Relaxed structures from a DFT study of interstitial H at the coherent twin boundary on (111) in C (Fd-3m)

They can include metastable forms and reference structures, such as a clean host or a free molecule. Learned potentials proposed many of the starting structures, and made any amorphous part.

A guest at one site (C432H, charge +1), relaxed in r2SCAN:
433
Lattice="7.5515 -4.3599 0 0 8.7197 0 0 0 37.0507" pbc="T T T"
C 3.784 -2.175 1.507
C 6.301 -2.175 1.507
C 0.008 0.005 1.507
C 2.526 0.005 1.506
C 5.043 0.005 1.507
C 1.267 2.185 1.507
C 3.785 2.185 1.505
C 6.301 2.185 1.507
C 0.008 4.365 1.507
C 2.526 4.365 1.507
C 5.043 4.365 1.507
C 1.267 6.545 1.507
C 5.043 -2.902 2.021
C 1.267 -0.722 2.02
C 3.785 -0.722 2.02
C 6.301 -0.721 2.021
C 0.008 1.458 2.02
C 2.527 1.459 2.018
C 5.043 1.459 2.02
C 1.267 3.639 2.02
C 3.785 3.639 2.019
C 6.301 3.638 2.021
C 0.008 5.819 2.021
C 2.526 5.818 2.021
C 5.043 -2.901 3.563
C 1.269 -0.721 3.561
C 3.786 -0.722 3.561
C 6.302 -0.721 3.562
C 0.01 1.46 3.562
C 2.531 1.461 3.556
C 5.044 1.459 3.56
C 1.268 3.64 3.561
C 3.786 3.64 3.56
C 6.302 3.638 3.563
C 0.009 5.819 3.562
C 2.526 5.818 3.562
C 6.302 -3.629 4.078
C 2.528 -1.449 4.075
C 5.044 -1.448 4.076
C 1.274 0.736 4.066
C 3.788 0.732 4.073
C 6.302 0.733 4.076
C 0.009 2.913 4.075
C 2.528 2.914 4.072
C 5.043 2.911 4.075
C 1.267 5.092 4.075
C 3.785 5.091 4.076
C 0.009 7.273 4.076
C 6.301 -3.625 5.625
C 2.529 -1.449 5.616
C 5.043 -1.449 5.617
C 1.291 0.745 5.597
C 3.79 0.732 5.613
C 6.302 0.732 5.618
C 0.01 2.915 5.616
C 2.53 2.918 5.612
C 5.04 2.91 5.617
C 1.266 5.092 5.616
C 3.783 5.092 5.618
C 0.013 7.27 5.62
C 3.786 -2.177 6.134
C 6.301 -2.174 6.131
C 0.028 0.015 6.107
C 2.539 0.005 6.125
C 5.044 0.003 6.132
C 1.276 2.198 6.124
C 3.782 2.183 6.132
C 6.297 2.188 6.133
C 0.007 4.368 6.133
C 2.523 4.368 6.132
C 5.037 4.356 6.136
C 1.268 6.544 6.131
C 0.226 0.117 7.579
C 3.782 -2.18 7.675
C 6.304 -2.179 7.667
C 2.555 0.007 7.668
C 5.04 -0.008 7.674
C 1.293 2.22 7.666
C 3.773 2.178 7.676
C 6.281 2.157 7.677
C 4.979 4.347 7.682
C 0.001 4.367 7.675
C 2.507 4.372 7.675
C 1.263 6.544 7.67
C 1.301 -0.721 8.186
C 3.791 -0.731 8.196
C 6.297 -0.726 8.196
C 5.021 1.432 8.202
C 0.052 1.512 8.179
C 2.53 1.46 8.195
C 3.736 3.631 8.202
C 1.262 3.655 8.196
H 6.838 4.329 8.205
C 0 5.82 8.202
C 2.52 5.819 8.196
C 5.038 5.804 8.203
C 6.075 3.504 8.281
C 3.772 -0.733 9.764
C 6.288 -0.73 9.763
C 5.022 1.437 9.772
C 0.002 1.453 9.757
C 2.514 1.451 9.764
C 7.546 1.451 9.768
C 1.251 3.634 9.764
C 3.753 3.63 9.773
C 6.237 3.596 9.807
C 2.512 5.811 9.763
C 5.03 5.808 9.768
C 1.253 7.993 9.757
C 6.289 -2.183 10.278
C 2.511 -0.002 10.281
C 5.026 -0.01 10.286
C 7.545 -0.004 10.283
C 1.256 2.177 10.282
C 3.766 2.174 10.287
C 6.277 2.155 10.304
C 2.504 4.358 10.287
C 5.006 4.356 10.303
C 7.538 4.35 10.266
C 1.253 6.538 10.279
C 3.769 6.535 10.283
C 6.288 -2.185 11.821
C 2.509 -0.004 11.822
C 5.026 -0.007 11.826
C 7.544 -0.005 11.825
C 1.252 2.176 11.823
C 3.767 2.175 11.827
C 6.283 2.168 11.835
C 2.507 4.357 11.827
C 5.019 4.356 11.835
C 7.539 4.353 11.817
C 1.251 6.538 11.822
C 3.768 6.535 11.824
C 5.027 -1.459 12.337
C 7.545 -1.458 12.337
C 1.25 0.722 12.332
C 3.767 0.721 12.338
C 6.285 0.718 12.344
C 2.509 2.902 12.339
C 5.024 2.9 12.344
C 7.543 2.901 12.337
C 1.25 5.083 12.338
C 3.764 5.084 12.343
C 6.283 5.082 12.336
C 2.51 7.263 12.337
C 5.028 -1.458 13.879
C 7.545 -1.458 13.879
C 1.25 0.722 13.877
C 3.768 0.722 13.879
C 6.285 0.72 13.882
C 2.509 2.902 13.88
C 5.026 2.902 13.882
C 7.544 2.903 13.879
C 1.251 5.083 13.879
C 3.767 5.083 13.882
C 6.286 5.082 13.879
C 2.51 7.263 13.879
C 7.544 -2.911 14.392
C 3.769 -0.731 14.392
C 6.286 -0.732 14.394
C 2.509 1.449 14.391
C 5.027 1.448 14.394
C 7.544 1.449 14.393
C 1.251 3.629 14.392
C 3.768 3.629 14.394
C 6.286 3.629 14.393
C 2.509 5.81 14.394
C 5.027 5.809 14.393
C 1.251 7.989 14.392
C 7.545 -2.91 15.933
C 3.77 -0.73 15.934
C 6.287 -0.731 15.934
C 2.51 1.449 15.933
C 5.028 1.449 15.934
C 7.545 1.45 15.934
C 1.252 3.63 15.934
C 3.769 3.63 15.934
C 6.287 3.63 15.934
C 2.51 5.81 15.934
C 5.028 5.809 15.934
C 1.252 7.99 15.933
C 6.287 -2.184 16.447
C 2.511 -0.004 16.447
C 5.028 -0.004 16.447
C 7.546 -0.003 16.447
C 1.252 2.176 16.447
C 3.769 2.176 16.447
C 6.287 2.176 16.447
C 2.511 4.357 16.447
C 5.028 4.356 16.447
C 7.546 4.356 16.447
C 1.252 6.537 16.447
C 3.77 6.536 16.447
C 6.288 -2.183 17.988
C 2.512 -0.003 17.988
C 5.029 -0.003 17.988
C 7.547 -0.003 17.988
C 1.254 2.177 17.988
C 3.771 2.177 17.988
C 6.288 2.177 17.988
C 2.512 4.357 17.988
C 5.029 4.357 17.988
C 7.547 4.357 17.988
C 1.253 6.537 17.988
C 3.771 6.537 17.988
C 5.03 -1.456 18.501
C 7.547 -1.456 18.501
C 1.254 0.724 18.501
C 3.771 0.724 18.501
C 6.288 0.724 18.501
C 2.512 2.904 18.501
C 5.03 2.904 18.501
C 7.547 2.904 18.501
C 1.254 5.084 18.501
C 3.771 5.084 18.501
C 6.288 5.084 18.501
C 2.512 7.264 18.501
C 5.031 -1.455 20.042
C 7.548 -1.455 20.042
C 1.255 0.725 20.042
C 3.772 0.724 20.042
C 6.289 0.725 20.042
C 2.513 2.904 20.042
C 5.031 2.904 20.042
C 7.548 2.905 20.042
C 1.255 5.084 20.042
C 3.772 5.084 20.042
C 6.289 5.084 20.042
C 2.513 7.264 20.042
C 7.548 -2.909 20.555
C 3.772 -0.729 20.555
C 6.29 -0.729 20.555
C 2.514 1.451 20.555
C 5.031 1.451 20.555
C 7.548 1.451 20.555
C 1.255 3.631 20.555
C 3.772 3.631 20.555
C 6.29 3.631 20.555
C 2.514 5.811 20.555
C 5.031 5.811 20.555
C 1.255 7.991 20.555
C 7.549 -2.908 22.096
C 3.773 -0.728 22.096
C 6.291 -0.728 22.096
C 2.515 1.452 22.096
C 5.032 1.452 22.096
C 7.549 1.452 22.096
C 1.256 3.632 22.096
C 3.773 3.632 22.096
C 6.291 3.632 22.096
C 2.515 5.812 22.096
C 5.032 5.812 22.096
C 1.256 7.992 22.096
C 6.291 -2.181 22.609
C 2.515 -0.001 22.609
C 5.032 -0.001 22.609
C 7.549 -0.001 22.61
C 1.257 2.179 22.609
C 3.774 2.179 22.609
C 6.291 2.179 22.61
C 2.515 4.359 22.609
C 5.032 4.359 22.61
C 7.549 4.359 22.609
C 1.257 6.539 22.609
C 3.774 6.539 22.61
C 6.292 -2.18 24.15
C 2.516 -0.001 24.15
C 5.033 -0.001 24.15
C 7.55 -0.001 24.15
C 1.258 2.179 24.15
C 3.775 2.179 24.15
C 6.292 2.179 24.15
C 2.516 4.359 24.15
C 5.033 4.359 24.15
C 7.55 4.359 24.15
C 1.258 6.539 24.15
C 3.775 6.539 24.15
C 6.292 -3.634 24.664
C 2.516 -1.454 24.664
C 5.034 -1.454 24.664
C 1.258 0.726 24.664
C 3.775 0.726 24.664
C 6.292 0.726 24.664
C -0.001 2.906 24.664
C 2.516 2.906 24.664
C 5.034 2.906 24.664
C 1.258 5.086 24.664
C 3.775 5.086 24.664
C -0.001 7.266 24.664
C 6.293 -3.633 26.203
C 2.517 -1.453 26.203
C 5.035 -1.453 26.203
C 1.259 0.727 26.203
C 3.776 0.727 26.203
C 6.293 0.727 26.203
C 0 2.907 26.203
C 2.517 2.907 26.203
C 5.035 2.907 26.203
C 1.259 5.087 26.203
C 3.776 5.087 26.203
C 0 7.267 26.203
C 5.035 -2.906 26.72
C 1.259 -0.726 26.72
C 3.776 -0.726 26.72
C 6.294 -0.726 26.72
C 0.001 1.454 26.72
C 2.518 1.454 26.72
C 5.035 1.454 26.72
C 1.259 3.634 26.72
C 3.776 3.634 26.72
C 6.294 3.634 26.72
C 0.001 5.814 26.72
C 2.518 5.814 26.72
C 5.036 -2.905 28.285
C 1.26 -0.726 28.285
C 3.778 -0.726 28.285
C 6.295 -0.726 28.285
C 0.002 1.454 28.285
C 2.519 1.454 28.285
C 5.036 1.454 28.285
C 1.26 3.634 28.285
C 3.778 3.634 28.285
C 6.295 3.634 28.285
C 0.002 5.814 28.285
C 2.519 5.814 28.285
C 6.295 -3.632 28.801
C 2.519 -1.452 28.801
C 5.036 -1.452 28.801
C 1.261 0.728 28.801
C 3.778 0.728 28.801
C 6.295 0.728 28.801
C 0.002 2.908 28.801
C 2.519 2.908 28.801
C 5.036 2.908 28.801
C 1.261 5.088 28.801
C 3.778 5.088 28.801
C 0.002 7.268 28.801
C 6.296 -3.631 30.341
C 2.52 -1.451 30.341
C 5.037 -1.451 30.341
C 1.262 0.729 30.341
C 3.779 0.729 30.341
C 6.296 0.729 30.341
C 0.003 2.908 30.341
C 2.52 2.908 30.341
C 5.037 2.908 30.341
C 1.262 5.088 30.341
C 3.779 5.088 30.341
C 0.003 7.268 30.341
C 3.779 -2.178 30.854
C 6.296 -2.178 30.854
C 0.003 0.002 30.854
C 2.521 0.002 30.854
C 5.038 0.002 30.854
C 1.262 2.182 30.854
C 3.779 2.182 30.854
C 6.296 2.182 30.854
C 0.003 4.362 30.854
C 2.521 4.362 30.854
C 5.038 4.362 30.854
C 1.262 6.542 30.854
C 3.78 -2.177 32.395
C 6.297 -2.177 32.395
C 0.004 0.003 32.395
C 2.522 0.003 32.395
C 5.039 0.003 32.395
C 1.263 2.183 32.395
C 3.78 2.183 32.395
C 6.297 2.183 32.395
C 0.004 4.363 32.395
C 2.522 4.362 32.395
C 5.039 4.363 32.395
C 1.263 6.542 32.395
C 5.039 -2.904 32.908
C 1.263 -0.724 32.908
C 3.781 -0.724 32.908
C 6.298 -0.724 32.908
C 0.005 1.456 32.908
C 2.522 1.456 32.908
C 5.039 1.456 32.908
C 1.263 3.636 32.908
C 3.781 3.636 32.908
C 6.298 3.636 32.908
C 0.005 5.816 32.908
C 2.522 5.816 32.908
C 5.04 -2.903 34.449
C 1.264 -0.723 34.449
C 3.782 -0.723 34.449
C 6.299 -0.723 34.449
C 0.006 1.457 34.449
C 2.523 1.457 34.449
C 5.04 1.457 34.449
C 1.264 3.637 34.449
C 3.782 3.637 34.449
C 6.299 3.637 34.449
C 0.006 5.817 34.449
C 2.523 5.817 34.449
C 6.299 -3.63 34.962
C 2.523 -1.45 34.962
C 5.04 -1.45 34.962
C 1.265 0.73 34.962
C 3.782 0.73 34.962
C 6.299 0.73 34.962
C 0.006 2.91 34.962
C 2.523 2.91 34.962
C 5.041 2.91 34.962
C 1.265 5.09 34.962
C 3.782 5.09 34.962
C 0.006 7.27 34.962
C 6.3 -3.629 36.503
C 2.524 -1.449 36.503
C 5.041 -1.449 36.503
C 1.266 0.731 36.503
C 3.783 0.731 36.503
C 6.3 0.731 36.503
C 0.007 2.911 36.504
C 2.524 2.911 36.503
C 5.042 2.911 36.503
C 1.266 5.091 36.503
C 3.783 5.091 36.503
C 0.007 7.271 36.503
C 3.783 -2.176 37.017
C 6.3 -2.176 37.017
C 0.007 0.004 37.017
C 2.525 0.004 37.016
C 5.042 0.004 37.017
C 1.266 2.184 37.016
C 3.784 2.185 37.016
C 6.3 2.184 37.017
C 0.007 4.364 37.017
C 2.525 4.364 37.016
C 5.042 4.364 37.017
C 1.266 6.544 37.017

A guest at one site (C432H, charge +1), relaxed in r2SCAN:
433
Lattice="7.5515 -4.3599 0 0 8.7197 0 0 0 37.0507" pbc="T T T"
C 0.213 -0.122 0.044
H 6.803 -3.9 0.149
C 3.779 -2.181 1.516
C 6.291 -2.185 1.51
C 2.539 -0.004 1.525
C 5.042 0 1.516
C 1.267 2.178 1.517
C 3.784 2.179 1.515
C 6.3 2.176 1.517
C 0.006 4.355 1.515
C 2.522 4.355 1.516
C 5.039 4.366 1.51
C 1.274 6.525 1.525
C 0.059 -0.033 1.568
C 5.038 -2.907 2.03
C 3.791 -0.729 2.035
C 6.301 -0.729 2.029
C 0.017 1.448 2.029
C 2.529 1.451 2.033
C 5.042 1.451 2.032
C 1.266 3.63 2.032
C 3.784 3.629 2.029
C 6.308 3.623 2.029
C 0.009 5.806 2.033
C 2.528 5.804 2.035
C 1.301 -0.75 2.064
C 5.043 -2.91 3.573
C 1.28 -0.737 3.591
C 3.788 -0.731 3.577
C 6.302 -0.732 3.573
C 0.009 1.448 3.574
C 5.044 1.45 3.573
C 2.528 1.45 3.575
C 1.267 3.629 3.573
C 3.786 3.63 3.572
C 6.303 3.629 3.574
C 0.009 5.807 3.575
C 2.528 5.806 3.577
C 6.302 -3.637 4.086
C 2.533 -1.461 4.097
C 5.045 -1.458 4.088
C 1.271 0.722 4.09
C 3.786 0.723 4.089
C 6.302 0.722 4.087
C 0.01 2.902 4.087
C 2.527 2.903 4.087
C 5.044 2.902 4.087
C 1.268 5.081 4.089
C 3.786 5.081 4.088
C 0.011 7.26 4.09
C 6.302 -3.637 5.629
C 2.529 -1.459 5.634
C 5.044 -1.458 5.63
C 1.268 0.723 5.631
C 3.785 0.723 5.63
C 6.302 0.722 5.629
C 0.009 2.902 5.629
C 2.527 2.903 5.629
C 5.044 2.903 5.629
C 1.268 5.082 5.63
C 3.786 5.082 5.63
C 0.009 7.262 5.631
C 3.786 -2.185 6.145
C 6.302 -2.184 6.143
C 0.009 -0.004 6.143
C 2.527 -0.004 6.144
C 5.044 -0.004 6.143
C 1.268 2.176 6.143
C 3.785 2.176 6.142
C 6.302 2.176 6.143
C 0.009 4.356 6.142
C 2.526 4.356 6.143
C 5.044 4.356 6.143
C 1.268 6.535 6.144
C 3.785 -2.184 7.684
C 6.301 -2.184 7.683
C 0.008 -0.003 7.683
C 2.526 -0.003 7.683
C 5.043 -0.003 7.683
C 1.267 2.177 7.683
C 3.784 2.177 7.682
C 6.301 2.176 7.683
C 0.008 4.356 7.682
C 2.525 4.356 7.683
C 5.043 4.356 7.683
C 1.267 6.536 7.683
C 5.043 -2.91 8.2
C 1.267 -0.73 8.199
C 3.784 -0.73 8.2
C 6.301 -0.73 8.199
C 0.008 1.45 8.199
C 2.525 1.45 8.199
C 5.042 1.45 8.199
C 1.267 3.63 8.199
C 3.784 3.63 8.199
C 6.301 3.63 8.199
C 0.008 5.81 8.199
C 2.525 5.81 8.2
C 5.041 -2.909 9.765
C 1.265 -0.729 9.764
C 3.783 -0.729 9.765
C 6.3 -0.729 9.764
C 0.007 1.451 9.764
C 2.524 1.451 9.764
C 5.041 1.451 9.764
C 1.265 3.631 9.764
C 3.783 3.631 9.764
C 6.3 3.631 9.764
C 0.007 5.81 9.764
C 2.524 5.81 9.765
C 3.782 -2.182 10.281
C 6.3 -2.182 10.281
C 0.007 -0.002 10.281
C 2.524 -0.002 10.281
C 5.041 -0.002 10.281
C 1.265 2.178 10.281
C 3.782 2.178 10.281
C 6.299 2.177 10.281
C 0.007 4.357 10.281
C 2.524 4.357 10.281
C 5.041 4.357 10.281
C 1.265 6.537 10.281
C 3.781 -2.182 11.821
C 6.299 -2.182 11.821
C 0.006 -0.002 11.821
C 2.523 -0.002 11.821
C 5.04 -0.002 11.821
C 1.264 2.178 11.821
C 3.781 2.178 11.821
C 6.299 2.178 11.821
C 0.006 4.358 11.821
C 2.523 4.358 11.821
C 5.04 4.358 11.821
C 1.264 6.538 11.821
C 6.298 -3.635 12.334
C 2.522 -1.455 12.334
C 5.04 -1.455 12.334
C 1.264 0.725 12.334
C 3.781 0.725 12.334
C 6.298 0.725 12.334
C 0.005 2.905 12.334
C 2.522 2.905 12.334
C 5.04 2.905 12.334
C 1.264 5.085 12.334
C 3.781 5.085 12.334
C 0.005 7.265 12.334
C 6.297 -3.634 13.875
C 2.521 -1.454 13.875
C 5.039 -1.454 13.875
C 1.263 0.726 13.875
C 3.78 0.726 13.875
C 6.297 0.726 13.875
C 0.004 2.905 13.875
C 2.521 2.905 13.875
C 5.039 2.905 13.875
C 1.263 5.085 13.875
C 3.78 5.085 13.875
C 0.004 7.265 13.875
C 5.038 -2.908 14.388
C 1.263 -0.728 14.388
C 3.78 -0.728 14.388
C 6.297 -0.728 14.388
C 0.004 1.452 14.388
C 2.521 1.452 14.388
C 5.038 1.452 14.388
C 1.263 3.632 14.388
C 3.78 3.632 14.388
C 6.297 3.632 14.388
C 0.004 5.812 14.388
C 2.521 5.812 14.388
C 5.037 -2.907 15.929
C 1.262 -0.727 15.929
C 3.779 -0.727 15.929
C 6.296 -0.727 15.929
C 0.003 1.453 15.929
C 2.52 1.453 15.929
C 5.037 1.453 15.929
C 1.262 3.633 15.929
C 3.779 3.633 15.929
C 6.296 3.633 15.929
C 0.003 5.813 15.929
C 2.52 5.813 15.929
C 3.778 -2.18 16.442
C 6.296 -2.18 16.442
C 0.003 0 16.442
C 2.52 0 16.442
C 5.037 0 16.442
C 1.261 2.18 16.442
C 3.778 2.18 16.442
C 6.296 2.18 16.442
C 0.003 4.36 16.442
C 2.52 4.36 16.442
C 5.037 4.36 16.442
C 1.261 6.54 16.442
C 3.777 -2.18 17.983
C 6.295 -2.18 17.983
C 0.002 0 17.983
C 2.519 0 17.983
C 5.036 0 17.983
C 1.26 2.18 17.983
C 3.777 2.18 17.983
C 6.295 2.18 17.983
C 0.002 4.36 17.983
C 2.519 4.36 17.983
C 5.036 4.36 17.983
C 1.26 6.54 17.983
C 6.294 -3.633 18.496
C 2.519 -1.453 18.496
C 5.036 -1.453 18.496
C 1.26 0.727 18.496
C 3.777 0.727 18.496
C 6.294 0.727 18.496
C 0.001 2.907 18.496
C 2.519 2.907 18.496
C 5.036 2.907 18.496
C 1.26 5.087 18.496
C 3.777 5.087 18.496
C 0.001 7.267 18.496
C 6.293 -3.632 20.037
C 2.518 -1.452 20.037
C 5.035 -1.452 20.037
C 1.259 0.728 20.037
C 3.776 0.728 20.037
C 6.293 0.728 20.037
C 0 2.908 20.037
C 2.518 2.908 20.037
C 5.035 2.908 20.037
C 1.259 5.088 20.037
C 3.776 5.088 20.037
C 0 7.268 20.037
C 5.034 -2.905 20.55
C 1.259 -0.725 20.55
C 3.776 -0.725 20.55
C 6.293 -0.725 20.55
C 0 1.455 20.55
C 2.517 1.455 20.55
C 5.034 1.455 20.55
C 1.259 3.634 20.55
C 3.776 3.634 20.55
C 6.293 3.634 20.55
C 0 5.814 20.55
C 2.517 5.814 20.55
C 5.033 -2.905 22.091
C 7.551 -2.905 22.091
C 1.258 -0.725 22.091
C 3.775 -0.725 22.091
C 6.292 -0.725 22.091
C 2.516 1.455 22.091
C 5.033 1.455 22.091
C 7.551 1.455 22.091
C 1.258 3.635 22.091
C 3.775 3.635 22.091
C 6.292 3.635 22.091
C 2.516 5.815 22.091
C 7.55 -4.358 22.604
C 3.775 -2.178 22.604
C 6.292 -2.178 22.604
C 2.516 0.002 22.604
C 5.033 0.002 22.604
C 7.55 0.002 22.604
C 1.257 2.182 22.604
C 3.775 2.182 22.604
C 6.292 2.182 22.604
C 2.516 4.362 22.604
C 5.033 4.362 22.604
C 1.257 6.542 22.604
C 7.549 -4.357 24.145
C 3.774 -2.177 24.145
C 6.291 -2.177 24.145
C 2.515 0.003 24.145
C 5.032 0.003 24.145
C 7.549 0.003 24.145
C 1.256 2.183 24.145
C 3.774 2.183 24.145
C 6.291 2.183 24.145
C 2.515 4.362 24.145
C 5.032 4.362 24.145
C 1.256 6.542 24.145
C 6.29 -3.63 24.658
C 2.515 -1.451 24.658
C 5.032 -1.451 24.658
C 7.549 -1.451 24.658
C 1.256 0.729 24.658
C 3.773 0.729 24.658
C 6.29 0.729 24.658
C 2.515 2.909 24.658
C 5.032 2.909 24.658
C 7.549 2.909 24.658
C 1.256 5.089 24.658
C 3.773 5.089 24.658
C 6.289 -3.63 26.198
C 2.514 -1.45 26.198
C 5.031 -1.45 26.198
C 7.548 -1.45 26.198
C 1.255 0.73 26.198
C 3.772 0.73 26.198
C 6.289 0.73 26.198
C 2.514 2.91 26.198
C 5.031 2.91 26.198
C 7.548 2.91 26.198
C 1.255 5.09 26.198
C 3.772 5.09 26.198
C 5.031 -2.903 26.715
C 7.548 -2.903 26.715
C 1.255 -0.723 26.715
C 3.772 -0.723 26.715
C 6.289 -0.723 26.715
C 2.513 1.457 26.715
C 5.031 1.457 26.715
C 7.548 1.457 26.715
C 1.255 3.637 26.715
C 3.772 3.637 26.715
C 6.289 3.637 26.715
C 2.513 5.817 26.715
C 5.03 -2.902 28.28
C 7.547 -2.902 28.28
C 1.253 -0.722 28.279
C 3.771 -0.722 28.28
C 6.288 -0.722 28.28
C 2.512 1.457 28.28
C 5.029 1.457 28.28
C 7.547 1.458 28.28
C 1.254 3.637 28.28
C 3.771 3.637 28.28
C 6.288 3.637 28.28
C 2.512 5.817 28.28
C 6.288 -3.629 28.797
C 2.512 -1.449 28.796
C 5.029 -1.449 28.796
C 7.546 -1.449 28.797
C 1.253 0.731 28.796
C 3.771 0.731 28.796
C 6.288 0.731 28.797
C 2.512 2.911 28.797
C 5.029 2.911 28.797
C 7.546 2.911 28.796
C 1.253 5.091 28.796
C 3.771 5.091 28.796
C 6.287 -3.628 30.336
C 2.51 -1.448 30.335
C 5.028 -1.448 30.336
C 7.546 -1.448 30.336
C 1.252 0.732 30.336
C 3.77 0.732 30.336
C 6.287 0.732 30.336
C 2.511 2.911 30.336
C 5.028 2.911 30.336
C 7.545 2.912 30.336
C 1.252 5.091 30.336
C 3.769 5.091 30.336
C 7.545 -4.355 30.85
C 3.768 -2.174 30.847
C 6.287 -2.175 30.85
C 2.51 0.005 30.849
C 5.028 0.005 30.849
C 7.545 0.005 30.85
C 3.769 2.185 30.85
C 2.511 4.365 30.849
C 5.028 4.364 30.85
C 1.252 6.545 30.849
C 1.252 2.185 30.85
C 6.287 2.185 30.85
C 7.545 -4.355 32.392
C 3.765 -2.172 32.386
C 6.286 -2.173 32.391
C 2.51 0.006 32.389
C 5.027 0.006 32.39
C 7.545 0.006 32.391
C 1.252 2.185 32.392
C 3.769 2.185 32.391
C 6.286 2.185 32.392
C 2.509 4.365 32.39
C 5.026 4.365 32.391
C 1.251 6.545 32.389
C 5.022 -2.898 32.896
C 7.545 -2.902 32.906
C 1.252 -0.722 32.904
C 3.767 -0.719 32.902
C 6.286 -0.72 32.904
C 2.51 1.458 32.905
C 5.028 1.459 32.905
C 7.545 1.459 32.905
C 1.251 3.638 32.905
C 3.768 3.638 32.904
C 6.287 3.639 32.905
C 2.507 5.819 32.902
C 5.007 -2.89 34.43
C 1.255 -0.723 34.446
C 3.766 -0.716 34.442
C 6.285 -0.718 34.445
C 2.511 1.459 34.447
C 5.028 1.459 34.446
C 7.545 1.458 34.447
C 1.252 3.638 34.446
C 3.766 3.638 34.445
C 2.505 5.819 34.442
C 7.547 -2.898 34.451
C 6.284 3.635 34.45
C 6.274 -3.621 34.938
C 2.513 -1.449 34.961
C 5.02 -1.437 34.954
C 7.545 -1.447 34.96
C 1.255 0.726 34.963
C 3.771 0.734 34.961
C 6.287 0.734 34.962
C 2.509 2.91 34.962
C 5.026 2.911 34.96
C 1.251 5.089 34.961
C 3.756 5.092 34.954
C 0 7.272 34.962
C 6.083 -3.512 36.411
C 2.52 -1.454 36.505
C 7.543 -1.45 36.498
C 5.006 -1.417 36.498
C 1.294 0.724 36.509
C 3.782 0.738 36.505
C 6.291 0.734 36.505
C 2.511 2.907 36.505
C 5.029 2.914 36.499
C 1.254 5.078 36.505
C 3.732 5.095 36.498
C 0.019 7.24 36.509
C 3.765 -2.172 37.022
C 6.253 -2.13 37.007
C 2.548 -0.003 37.028
C 5.031 0.019 37.023
C 7.547 0.002 37.023
C 1.253 2.177 37.028
C 3.773 2.185 37.023
C 6.293 2.187 37.028
C 2.501 4.356 37.023
C 4.975 4.371 37.008
C 1.277 6.517 37.028
